Relaxed crystal structures

Na2SrV4O12 (P4/nbm), relaxed in HSE06:
{"group": "P4/nbm", "origin": 2, "cell": {"a": 10.63, "c": 5.011}, "sites": [["Na", "4e", 0, 0, 0], ["Sr", "2a", 0.25, 0.25, 0], ["V", "8l", 0.5336, 0.25, 0.5], ["O", "8m", 0.1319, 0.8681, 0.354], ["O", "16n", 0.0515, 0.1857, 0.2661]]}

NaSrWReO8 (I-4), relaxed in HSE06:
{"group": "I-4", "cell": {"a": 5.486, "c": 11.687}, "sites": [["Re", "2a", 0, 0, 0], ["Sr", "2b", 0, 0, 0.5], ["W", "2c", 0, 0.5, 0.25], ["Na", "2d", 0, 0.5, 0.75], ["O", "8g", 0.2281, 0.127, 0.0818], ["O", "8g", 0.8652, 0.7291, 0.3369]]}

NaSrWReO8 (I-4), relaxed in r2SCAN:
{"group": "I-4", "cell": {"a": 5.434, "c": 11.614}, "sites": [["Re", "2a", 0, 0, 0], ["Sr", "2b", 0, 0, 0.5], ["W", "2c", 0, 0.5, 0.25], ["Na", "2d", 0, 0.5, 0.75], ["O", "8g", 0.2303, 0.1319, 0.0829], ["O", "8g", 0.8572, 0.7295, 0.3373]]}

NaSrLaW3O12 (I-4), relaxed in HSE06:
{"group": "I-4", "cell": {"a": 5.42, "c": 35.305}, "sites": [["W", "2a", 0, 0, 0], ["Sr", "2b", 0, 0, 0.5], ["W", "4f", 0, 0.5, 0.0845], ["La", "4f", 0, 0.5, 0.5884], ["W", "4e", 0, 0, 0.6658], ["Na", "4e", 0, 0, 0.1748], ["W", "2d", 0, 0.5, 0.75], ["Sr", "2c", 0, 0.5, 0.25], ["O", "8g", 0.2414, 0.1294, 0.0278], ["O", "8g", 0.853, 0.7413, 0.1097], ["O", "8g", 0.2317, 0.6418, 0.0557], ["O", "8g", 0.7309, 0.6414, 0.1927], ["O", "8g", 0.6443, 0.272, 0.1355], ["O", "8g", 0.3512, 0.2287, 0.2779]]}

NaSrHfTaO6 (P21), relaxed in HSE06:
{"group": "P2_1", "cell": {"a": 5.644, "b": 5.668, "c": 8.019, "beta": 89.99}, "sites": [["Sr", "2a", 0.7463, 0.022, -0.0002], ["Na", "2a", 0.7494, 0.9986, 0.5003], ["Hf", "2a", 0.2498, 0.0032, 0.7436], ["Ta", "2a", 0.7503, 0.5021, 0.7434], ["O", "2a", 0.806, 0.4914, 0.9959], ["O", "2a", 0.6836, 0.5097, 0.5073], ["O", "2a", 0.4814, 0.2773, 0.7875], ["O", "2a", 0.0255, 0.7103, 0.7262], ["O", "2a", 0.9602, 0.2213, 0.7256], ["O", "2a", 0.5291, 0.766, 0.7872]]}

NaSrCaHf2TaO9 (Pnma), relaxed in HSE06:
{"group": "Pnma", "cell": {"a": 17.01, "b": 7.962, "c": 5.649}, "sites": [["Ta", "4b", 0, 0, 0.5], ["Hf", "8d", 0.337, -0.0026, 0.4997], ["Na", "4c", 0.0064, 0.25, 0.9941], ["Sr", "4c", 0.3403, 0.25, 0.9934], ["Ca", "4c", 0.6822, 0.25, 0.9916], ["O", "4c", 0.1625, 0.25, 0.0963], ["O", "4c", 0.4931, 0.25, 0.0744], ["O", "4c", 0.8265, 0.25, 0.0731], ["O", "8d", 0.0952, 0.0417, 0.6933], ["O", "8d", 0.4316, 0.0412, 0.7244], ["O", "8d", 0.7576, 0.0434, 0.7296]]}

NaSrMoReO8 (I-4), relaxed in HSE06:
{"group": "I-4", "cell": {"a": 5.475, "c": 11.669}, "sites": [["Re", "2a", 0, 0, 0], ["Sr", "2b", 0, 0, 0.5], ["Mo", "2c", 0, 0.5, 0.25], ["Na", "2d", 0, 0.5, 0.75], ["O", "8g", 0.2296, 0.1259, 0.0818], ["O", "8g", 0.8657, 0.727, 0.3363]]}

NaSrLaWReO8(AsO4) (I-4), relaxed in HSE06:
{"group": "I-4", "cell": {"a": 5.286, "c": 36.1}, "sites": [["W", "2a", 0, 0, 0], ["Sr", "2b", 0, 0, 0.5], ["As", "4f", 0, 0.5, 0.0831], ["La", "4f", 0, 0.5, 0.5823], ["Re", "4e", 0, 0, 0.6632], ["Na", "4e", 0, 0, 0.1653], ["W", "2d", 0, 0.5, 0.75], ["Sr", "2c", 0, 0.5, 0.25], ["O", "8g", 0.252, 0.1313, 0.0263], ["O", "8g", 0.8402, 0.7186, 0.1083], ["O", "8g", 0.2216, 0.6541, 0.0573], ["O", "8g", 0.729, 0.6305, 0.1908], ["O", "8g", 0.6384, 0.2542, 0.1389], ["O", "8g", 0.3595, 0.2414, 0.2773]]}

Na3Sr2YW4Re2O24 (I-4), relaxed in HSE06:
{"group": "I-4", "cell": {"a": 5.375, "c": 34.646}, "sites": [["W", "2a", 0, 0, 0], ["Y", "2b", 0, 0, 0.5], ["W", "4f", 0, 0.5, 0.0767], ["Na", "4f", 0, 0.5, 0.5779], ["Re", "4e", 0, 0, 0.6653], ["Sr", "4e", 0, 0, 0.1643], ["W", "2d", 0, 0.5, 0.75], ["Na", "2c", 0, 0.5, 0.25], ["O", "8g", 0.2253, 0.1687, 0.0273], ["O", "8g", 0.8712, 0.7254, 0.1077], ["O", "8g", 0.2493, 0.6447, 0.0499], ["O", "8g", 0.7355, 0.6285, 0.1925], ["O", "8g", 0.6241, 0.266, 0.1375], ["O", "8g", 0.3598, 0.2314, 0.2794]]}

Na3Sr2LuW4Re2O24 (I-4), relaxed in HSE06:
{"group": "I-4", "cell": {"a": 5.36, "c": 34.556}, "sites": [["W", "2a", 0, 0, 0], ["Lu", "2b", 0, 0, 0.5], ["W", "4f", 0, 0.5, 0.0756], ["Na", "4f", 0, 0.5, 0.5775], ["Re", "4e", 0, 0, 0.6651], ["Sr", "4e", 0, 0, 0.1638], ["W", "2d", 0, 0.5, 0.75], ["Na", "2c", 0, 0.5, 0.25], ["O", "8g", 0.2239, 0.1722, 0.0273], ["O", "8g", 0.8725, 0.7253, 0.1069], ["O", "8g", 0.2522, 0.6453, 0.049], ["O", "8g", 0.7366, 0.6287, 0.1923], ["O", "8g", 0.6236, 0.2653, 0.1372], ["O", "8g", 0.3589, 0.2315, 0.2795]]}
